Relaxed structures from a DFT study of a Si dangling bond (backed by two Si and one O) near the interface of SiO2 on Si(001) (model 3)

They can include metastable forms and reference structures, such as a clean host or a free molecule. Learned potentials proposed many of the starting structures, and made any amorphous part.

A reaction's end (H7O69Si133, charge +1), relaxed in r2SCAN:
209
Lattice="10.8886 0 0 0 10.8886 0 0.5359 0.1607 30.0152" pbc="T T T"
O 2.802 8.188 0.138
O 8.317 2.697 0.223
Si 4.379 4.088 0.625
Si 1.652 7.091 0.596
Si 3.948 9.284 0.592
Si 7.468 7.396 0.737
Si 7.243 1.556 0.754
Si 9.411 3.782 0.805
Si 9.167 9.12 0.753
Si 1.18 1.155 0.981
Si 2.814 5.406 1.843
Si 8.325 5.535 1.946
Si 5.586 8.2 1.929
Si 5.678 2.77 2.039
Si 0.101 8.202 1.972
Si 2.913 10.893 2.005
Si 8.286 10.848 2.097
Si 10.856 2.659 2.251
Si 1.5 4.095 3.34
Si 4.223 6.761 3.255
Si 4.252 1.41 3.36
Si 6.981 4.174 3.382
Si 9.713 6.791 3.377
Si 1.444 9.569 3.359
Si 6.834 9.561 3.409
Si 9.586 1.248 3.562
Si 2.864 8.156 4.639
Si 2.855 2.74 4.714
Si 0.156 5.437 4.746
Si 5.558 5.473 4.719
Si 8.276 8.166 4.693
Si 5.54 0.037 4.78
Si 8.27 2.755 4.776
Si 0.141 10.851 4.836
Si 1.501 1.379 6.108
Si 6.91 1.397 6.129
Si 4.213 4.103 6.085
Si 9.676 4.08 6.111
Si 1.519 6.822 6.069
Si 6.927 6.824 6.086
Si 4.174 9.521 6.075
Si 9.625 9.491 6.12
Si 8.293 5.447 7.438
Si 11.017 8.146 7.446
Si 5.559 8.186 7.445
Si 0.135 2.721 7.477
Si 5.556 2.752 7.47
Si 2.863 5.465 7.453
Si 2.836 10.885 7.453
Si 8.286 10.902 7.462
Si 4.194 1.376 8.797
Si 9.65 1.363 8.841
Si 1.504 4.088 8.813
Si 6.941 4.098 8.822
Si 4.219 6.824 8.832
Si 9.664 6.786 8.804
Si 1.468 9.526 8.811
Si 6.908 9.553 8.816
Si 8.284 8.156 10.127
Si 2.867 2.732 10.178
Si 8.286 2.735 10.201
Si 11.023 5.427 10.165
Si 5.592 5.459 10.184
Si 2.838 8.188 10.184
Si 5.543 10.934 10.164
Si 11.014 10.879 10.189
Si 1.512 1.358 11.527
Si 4.242 4.091 11.547
Si 1.497 6.775 11.524
Si 6.96 6.818 11.541
Si 9.618 9.497 11.501
Si 4.187 9.59 11.532
Si 6.873 1.401 11.553
Si 9.674 4.09 11.556
Si 10.955 8.089 12.836
Si 5.577 8.225 12.824
Si 8.208 10.846 12.816
Si 11.055 2.711 12.873
Si 2.903 5.454 12.9
Si 8.32 5.457 12.929
Si 5.561 2.777 12.995
Si 2.848 10.929 12.957
Si 9.591 1.314 14.077
Si 1.427 9.436 14.132
Si 1.561 4.059 14.239
Si 4.278 6.893 14.212
Si 9.662 6.795 14.341
Si 6.885 9.528 14.265
Si 4.201 1.414 14.39
Si 6.967 4.162 14.354
Si 10.882 10.754 15.391
Si 8.376 2.679 15.543
Si 2.812 8.178 15.525
Si 11.099 5.393 15.602
Si 8.265 8.202 15.649
Si 5.763 5.763 15.659
Si 5.579 10.906 15.686
Si 3.048 2.978 15.768
O 1.069 0.898 16.078
Si 10.11 3.647 16.795
Si 7.263 1.154 16.937
Si 4.217 4.634 16.878
Si 1.79 6.567 16.899
Si 3.996 9.636 16.895
Si 9.406 9.765 16.92
Si 0.824 2.005 17.237
O 2.339 2.605 17.257
Si 6.912 7.138 17.256
O 3.013 5.614 17.434
O 8.346 10.912 17.446
H 3.085 10.568 17.617
O 6.745 1.998 18.235
O 5.01 4.012 18.156
H 9.71 4.02 18.163
O 1.075 7.219 18.207
O 9.989 9.001 18.251
Si 5.375 8.539 18.385
O 11.194 1.188 18.535
Si 6.308 3.409 18.895
O 7.553 4.458 18.91
O 9.559 6.436 18.945
Si 10.616 7.676 18.96
Si 7.983 6.024 19.126
O 5.985 9.82 19.241
O 4.771 7.511 19.526
Si 10.915 1.214 20.123
O 5.845 3.125 20.401
O 9.325 1.151 20.485
O 11.039 8.106 20.461
O 0.659 2.587 20.662
O 7.714 6.331 20.714
Si 5.65 10.393 20.726
O 0.701 10.757 20.743
O 4.669 0.785 20.769
O 3.252 2.948 21.013
Si 4.559 7.659 21.132
Si 4.717 2.336 21.237
O 1.583 4.949 21.392
Si 10.939 9.422 21.396
O 7.038 10.871 21.378
O 3.033 7.25 21.477
O 4.915 9.191 21.54
Si 8.597 0.234 21.618
Si 1.774 3.329 21.554
O 9.36 9.696 21.661
O 5.51 6.67 21.98
Si 7.01 6.106 22.16
Si 2.329 6.055 22.305
O 6.996 4.547 22.625
O 5.206 2.52 22.777
O 0.802 9.155 22.794
O 8.752 0.966 23.046
O 1.508 2.812 23.061
O 3.474 5.226 23.101
O 1.353 6.672 23.432
O 7.711 6.956 23.354
Si 6.213 3.498 23.589
H 1.996 3.206 23.79
Si 0.673 8.04 23.949
O 10.028 7.721 24.253
O 7.214 2.563 24.449
Si 8.086 1.202 24.485
Si 3.934 5.114 24.631
O 5.361 4.373 24.661
Si 8.584 7.21 24.687
O 7.177 10.797 24.904
O 2.781 4.188 25.314
O 4.037 6.569 25.318
O 1.354 8.583 25.298
O 9.308 1.413 25.53
O 8.717 5.812 25.52
O 7.965 8.36 25.659
O 5.444 8.814 25.716
H 2.848 10.574 25.793
Si 6.888 9.546 25.898
O 0.748 2.698 26.118
Si 4.542 7.65 26.409
Si 2.165 9.429 26.401
Si 10.151 2.241 26.613
Si 2.027 3.561 26.586
O 9.351 3.606 26.979
Si 8.95 5.18 26.985
O 3.259 8.402 27.057
O 3.073 2.59 27.359
O 5.261 4.125 27.421
O 6.938 10.171 27.406
O 5.384 6.813 27.53
O 1.136 9.992 27.531
O 1.618 4.774 27.571
O 5.358 1.426 27.735
O 10.151 6.01 27.73
O 7.581 5.333 27.828
O 10.377 1.224 27.869
Si 4.544 2.79 27.996
Si 6 5.422 28.085
Si 6.155 0.21 28.468
Si 0.569 5.512 28.547
Si 11.08 10.816 28.533
O 10.013 9.817 29.226
O 1.36 6.709 29.293
H 7.712 7.316 29.32
O 5.095 10.171 29.277
O 7.206 0.908 29.473
O 4.34 3.071 29.601
O 10.953 4.397 29.614
O 5.737 5.317 29.692
O 1.114 0.48 29.771
H 2.529 2.714 29.773
H 1.774 2.873 29.837

A reaction's end (H7O69Si133, charge +1), relaxed in HSE06:
209
Lattice="10.8886 0 0 0 10.8886 0 0.5359 0.1607 30.0152" pbc="T T T"
O 2.83 8.19 0.174
O 8.319 2.714 0.264
Si 1.669 7.108 0.62
Si 4.447 4.193 0.723
Si 3.949 9.305 0.65
Si 1.245 1.237 0.838
Si 7.269 1.556 0.784
Si 7.473 7.394 0.8
Si 9.167 9.116 0.776
Si 9.425 3.785 0.855
Si 2.814 5.438 1.898
Si 8.327 5.527 1.995
Si 0.103 8.2 1.993
Si 5.59 8.213 1.972
Si 2.848 10.896 2.018
Si 5.684 2.75 2.068
Si 8.303 10.847 2.126
Si 10.892 2.621 2.228
Si 1.494 4.074 3.349
Si 4.238 6.775 3.301
Si 4.226 1.389 3.362
Si 6.979 4.17 3.415
Si 9.721 6.79 3.401
Si 1.451 9.555 3.384
Si 6.846 9.568 3.436
Si 9.611 1.26 3.569
Si 2.858 2.737 4.724
Si 5.561 5.466 4.75
Si 2.855 8.152 4.668
Si 8.284 8.168 4.71
Si 5.538 0.043 4.789
Si 8.276 2.742 4.787
Si 0.166 5.431 4.756
Si 0.144 10.844 4.846
Si 1.502 1.373 6.115
Si 6.909 1.395 6.138
Si 4.21 4.096 6.1
Si 9.679 4.076 6.114
Si 1.521 6.81 6.088
Si 6.935 6.824 6.1
Si 4.176 9.521 6.083
Si 9.629 9.492 6.133
Si 8.299 5.443 7.442
Si 5.56 8.186 7.449
Si 0.135 2.716 7.478
Si 5.558 2.749 7.477
Si 2.862 5.457 7.467
Si 11.018 8.141 7.451
Si 2.838 10.883 7.458
Si 8.284 10.899 7.467
Si 4.195 1.373 8.798
Si 9.649 1.36 8.84
Si 1.502 4.081 8.817
Si 6.944 4.096 8.822
Si 4.219 6.822 8.833
Si 9.666 6.783 8.806
Si 1.469 9.522 8.81
Si 6.908 9.55 8.819
Si 8.284 8.152 10.123
Si 2.865 2.726 10.175
Si 8.285 2.731 10.197
Si 11.022 5.424 10.163
Si 5.594 5.456 10.178
Si 2.836 8.184 10.18
Si 5.542 10.931 10.162
Si 11.013 10.875 10.181
Si 1.511 1.352 11.518
Si 6.872 1.398 11.548
Si 4.241 4.088 11.535
Si 9.671 4.088 11.546
Si 1.497 6.772 11.519
Si 6.958 6.815 11.533
Si 9.618 9.494 11.492
Si 4.183 9.588 11.523
Si 10.954 8.088 12.825
Si 5.572 8.221 12.809
Si 8.208 10.839 12.803
Si 11.052 2.707 12.854
Si 2.905 5.45 12.886
Si 8.315 5.453 12.914
Si 2.844 10.924 12.945
Si 5.556 2.774 12.982
Si 9.592 1.312 14.056
Si 1.425 9.436 14.122
Si 1.556 4.053 14.214
Si 4.275 6.891 14.196
Si 6.878 9.522 14.246
Si 6.96 4.161 14.333
Si 9.654 6.793 14.319
Si 4.195 1.409 14.374
Si 10.873 10.751 15.374
Si 8.37 2.676 15.51
Si 2.811 8.174 15.51
Si 11.097 5.392 15.566
Si 5.757 5.759 15.641
Si 8.247 8.188 15.629
Si 3.034 2.972 15.746
Si 5.575 10.901 15.663
O 1.048 0.877 16.093
Si 10.101 3.651 16.752
Si 7.259 1.153 16.906
Si 4.206 4.628 16.851
Si 1.782 6.56 16.872
Si 4.001 9.628 16.878
Si 9.388 9.755 16.884
Si 0.808 2.012 17.221
O 2.322 2.604 17.23
Si 6.904 7.126 17.246
O 3.003 5.608 17.404
O 8.337 10.908 17.409
H 3.093 10.561 17.598
O 5.007 4.009 18.123
H 9.693 4.042 18.113
O 6.741 2.002 18.198
O 1.055 7.203 18.175
O 9.978 8.988 18.206
Si 5.375 8.534 18.373
O 11.172 1.239 18.54
Si 6.299 3.405 18.866
O 7.544 4.451 18.893
O 9.546 6.439 18.942
Si 10.605 7.675 18.929
Si 7.976 6.013 19.119
O 5.982 9.813 19.227
O 4.778 7.513 19.522
Si 10.903 1.237 20.126
O 5.827 3.12 20.369
O 11.037 8.127 20.42
O 9.319 1.173 20.503
O 4.665 0.78 20.742
O 0.651 2.597 20.684
O 7.712 6.298 20.712
Si 5.649 10.393 20.706
O 0.69 10.772 20.721
O 3.244 2.939 21.018
Si 4.57 7.666 21.124
Si 4.711 2.327 21.213
O 1.593 4.951 21.403
Si 10.931 9.433 21.362
O 7.034 10.872 21.359
O 3.048 7.249 21.468
O 4.913 9.199 21.528
Si 8.589 0.234 21.612
Si 1.774 3.332 21.564
O 9.354 9.7 21.63
O 5.53 6.697 21.984
Si 7.015 6.103 22.162
Si 2.334 6.068 22.301
O 6.961 4.551 22.646
O 5.212 2.498 22.748
O 0.789 9.163 22.761
O 8.735 0.932 23.056
O 1.514 2.821 23.073
O 3.477 5.248 23.108
O 7.745 6.936 23.35
O 1.356 6.696 23.416
Si 6.191 3.476 23.584
H 1.971 3.244 23.802
Si 0.681 8.065 23.93
O 10.043 7.746 24.266
O 7.198 2.547 24.44
Si 8.089 1.199 24.494
Si 3.924 5.116 24.634
O 5.309 4.302 24.671
Si 8.607 7.21 24.684
O 7.189 10.804 24.955
O 2.732 4.245 25.326
O 4.089 6.557 25.327
O 1.387 8.623 25.256
O 9.319 1.444 25.517
O 8.755 5.817 25.521
O 7.963 8.351 25.651
O 5.452 8.819 25.756
Si 6.902 9.539 25.926
H 2.859 10.589 25.877
O 0.769 2.683 26.169
Si 4.552 7.645 26.426
Si 2.158 9.421 26.42
Si 10.158 2.229 26.633
Si 2.036 3.57 26.603
O 9.372 3.607 26.991
Si 9.01 5.19 26.984
O 3.248 8.372 27.052
O 3.159 2.611 27.294
O 5.393 4.117 27.439
O 6.952 10.147 27.443
O 5.395 6.803 27.548
O 1.098 9.939 27.537
O 1.667 4.722 27.659
O 10.234 6.006 27.692
O 5.404 1.417 27.772
O 7.652 5.39 27.841
O 10.359 1.179 27.859
Si 4.625 2.796 27.898
Si 6.076 5.451 28.099
Si 6.192 0.187 28.515
Si 0.602 5.508 28.584
Si 11.053 10.772 28.552
O 9.968 9.775 29.229
O 1.406 6.703 29.312
O 5.118 10.189 29.335
H 7.716 7.31 29.385
O 7.234 0.914 29.498
O 4.33 3.155 29.557
O 10.92 4.451 29.655
O 5.795 5.311 29.698
O 1.057 0.398 29.802
H 2.267 2.483 29.926
H 3.45 2.741 29.851

A reaction's end (H7O69Si133, charge +1), relaxed in HSE06:
209
Lattice="10.8886 0 0 0 10.8886 0 0.5359 0.1607 30.0152" pbc="T T T"
O 2.809 8.183 0.169
O 8.318 2.699 0.253
Si 4.389 4.099 0.641
Si 1.66 7.086 0.622
Si 3.951 9.281 0.619
Si 7.246 1.555 0.773
Si 9.416 3.777 0.832
Si 7.476 7.396 0.773
Si 9.176 9.121 0.778
Si 1.175 1.151 0.985
Si 2.826 5.409 1.867
Si 8.33 5.531 1.972
Si 0.105 8.196 1.993
Si 5.59 8.199 1.953
Si 2.902 10.883 2.026
Si 5.678 2.768 2.053
Si 8.287 10.847 2.115
Si 10.855 2.651 2.272
Si 4.228 6.76 3.277
Si 4.248 1.407 3.368
Si 1.504 4.09 3.352
Si 6.981 4.17 3.398
Si 9.717 6.788 3.395
Si 1.446 9.561 3.38
Si 6.837 9.56 3.425
Si 9.585 1.244 3.581
Si 2.855 2.737 4.724
Si 5.561 5.469 4.733
Si 2.864 8.151 4.654
Si 8.277 8.163 4.702
Si 5.538 0.037 4.788
Si 8.268 2.75 4.787
Si 0.16 5.432 4.756
Si 0.141 10.846 4.848
Si 1.5 1.376 6.115
Si 6.906 1.395 6.136
Si 4.213 4.099 6.092
Si 9.676 4.076 6.115
Si 1.52 6.816 6.078
Si 6.928 6.822 6.094
Si 4.174 9.519 6.08
Si 9.624 9.487 6.128
Si 8.294 5.443 7.439
Si 11.016 8.141 7.447
Si 5.558 8.184 7.446
Si 0.133 2.717 7.479
Si 5.554 2.749 7.473
Si 2.862 5.461 7.457
Si 2.836 10.882 7.455
Si 8.284 10.899 7.463
Si 4.192 1.373 8.794
Si 9.647 1.36 8.838
Si 1.502 4.085 8.812
Si 6.94 4.095 8.819
Si 4.217 6.822 8.83
Si 9.663 6.783 8.801
Si 1.466 9.522 8.807
Si 6.906 9.551 8.814
Si 8.282 8.153 10.118
Si 2.864 2.729 10.171
Si 8.282 2.731 10.194
Si 11.02 5.425 10.159
Si 5.591 5.456 10.176
Si 2.833 8.185 10.177
Si 5.54 10.932 10.158
Si 11.01 10.875 10.179
Si 1.509 1.354 11.513
Si 6.869 1.399 11.546
Si 4.239 4.089 11.533
Si 9.669 4.089 11.542
Si 1.493 6.773 11.517
Si 6.955 6.817 11.529
Si 9.616 9.495 11.489
Si 4.181 9.589 11.52
Si 10.951 8.09 12.824
Si 5.57 8.223 12.805
Si 8.205 10.84 12.801
Si 11.05 2.709 12.85
Si 2.902 5.452 12.883
Si 8.313 5.455 12.911
Si 2.843 10.926 12.941
Si 5.554 2.775 12.98
Si 9.59 1.313 14.052
Si 1.423 9.438 14.119
Si 1.554 4.055 14.211
Si 4.274 6.892 14.193
Si 6.875 9.524 14.244
Si 6.959 4.164 14.331
Si 9.65 6.795 14.318
Si 4.192 1.41 14.371
Si 10.871 10.753 15.371
Si 8.37 2.677 15.506
Si 2.81 8.176 15.505
Si 11.094 5.393 15.563
Si 5.756 5.763 15.64
Si 8.242 8.19 15.629
Si 3.032 2.974 15.742
Si 5.572 10.902 15.662
O 1.044 0.88 16.093
Si 10.099 3.653 16.751
Si 4.205 4.63 16.848
Si 7.257 1.156 16.903
Si 1.78 6.561 16.867
Si 3.997 9.63 16.876
Si 9.385 9.757 16.882
Si 0.806 2.015 17.222
O 2.321 2.608 17.226
Si 6.899 7.131 17.248
O 3.002 5.61 17.398
O 8.335 10.911 17.405
H 3.084 10.564 17.59
O 5.007 4.012 18.119
H 9.684 4.046 18.108
O 6.742 2.008 18.194
O 1.054 7.206 18.169
O 9.978 8.99 18.201
Si 5.366 8.538 18.379
O 11.175 1.244 18.543
Si 6.297 3.409 18.866
O 7.54 4.458 18.897
O 9.546 6.442 18.936
Si 10.605 7.678 18.926
Si 7.975 6.02 19.119
O 5.969 9.821 19.229
O 4.77 7.517 19.526
Si 10.902 1.242 20.128
O 5.823 3.118 20.366
O 11.041 8.129 20.414
O 9.317 1.175 20.5
O 0.647 2.602 20.688
O 7.714 6.316 20.71
Si 5.641 10.396 20.712
O 0.688 10.775 20.722
O 4.658 0.784 20.756
O 3.241 2.947 21.015
Si 4.566 7.665 21.13
Si 4.706 2.334 21.218
O 1.586 4.955 21.419
Si 10.929 9.434 21.359
O 7.031 10.876 21.356
O 3.047 7.246 21.479
O 4.911 9.2 21.532
Si 8.587 0.233 21.607
Si 1.771 3.335 21.571
O 9.349 9.698 21.617
O 5.531 6.697 21.984
Si 7.02 6.109 22.16
Si 2.333 6.067 22.318
O 6.978 4.552 22.625
O 5.207 2.518 22.75
O 0.781 9.163 22.76
O 8.74 0.925 23.053
O 1.517 2.813 23.076
O 3.472 5.243 23.122
O 1.357 6.703 23.431
O 7.744 6.939 23.354
Si 6.202 3.491 23.576
H 1.992 3.215 23.805
Si 0.674 8.072 23.935
O 10.038 7.748 24.272
O 7.208 2.554 24.422
Si 8.081 1.197 24.485
Si 3.933 5.107 24.646
O 5.343 4.339 24.66
Si 8.598 7.219 24.693
O 7.17 10.807 24.934
O 2.771 4.194 25.331
O 4.061 6.553 25.337
O 1.37 8.647 25.26
O 9.306 1.434 25.517
O 8.746 5.834 25.54
O 7.956 8.367 25.651
O 5.442 8.812 25.743
H 2.872 10.602 25.846
Si 6.883 9.549 25.915
O 0.75 2.695 26.142
Si 4.54 7.644 26.425
Si 2.168 9.444 26.405
Si 10.146 2.243 26.614
Si 2.025 3.564 26.603
O 9.353 3.611 26.983
Si 8.959 5.186 26.999
O 3.243 8.39 27.047
O 3.079 2.604 27.376
O 5.277 4.122 27.44
O 6.926 10.171 27.426
O 1.126 9.984 27.535
O 1.612 4.769 27.591
O 5.373 6.81 27.553
O 5.351 1.427 27.772
O 7.583 5.346 27.826
O 10.154 5.999 27.768
O 10.357 1.205 27.854
Si 4.548 2.799 28.013
Si 6.005 5.425 28.099
Si 6.154 0.21 28.494
Si 11.075 10.814 28.535
Si 0.573 5.501 28.578
O 1.371 6.69 29.326
O 10.025 9.817 29.253
O 5.102 10.174 29.313
H 7.725 7.308 29.358
O 7.207 0.909 29.494
O 4.333 3.093 29.614
O 10.967 4.388 29.648
O 5.752 5.315 29.705
O 1.111 0.505 29.758
H 2.636 2.636 29.89
H 1.874 2.819 29.949
